Relaxed structures: Ni3Sn4 with Pd on 4 of 9 Ni sites

The cell and atoms relaxed within their starting symmetry. The learned potential PET-MAD chose the sites of any additives.

The crystal (Ni5Pd4Sn12), relaxed in r2SCAN:
21
Lattice="6.7284 -0.0023 0.0256 1.6515 7.2247 0.0302 2.5664 1.8701 8.2469" pbc="T T T"
Pd 8.382 7.219 0.073
Ni 0.855 2.572 0.895
Sn 5.451 4.119 0.866
Sn 2.467 0.412 1.128
Sn 1.747 5.014 1.65
Ni 3.329 2.848 1.899
Sn 5.502 1.286 2.006
Pd 4.189 5.441 2.777
Sn 7.975 2.37 3.543
Ni 5.075 8.04 3.647
Sn 6.655 5.848 3.832
Sn 4.284 3.247 4.393
Ni 5.891 1.097 4.61
Sn 3.006 6.761 4.734
Pd 6.733 3.634 5.517
Sn 5.386 7.846 6.271
Pd 7.588 6.241 6.423
Sn 9.249 4.021 6.638
Sn 8.489 8.728 7.216
Ni 10.114 6.503 7.437
Sn 5.476 4.903 7.526
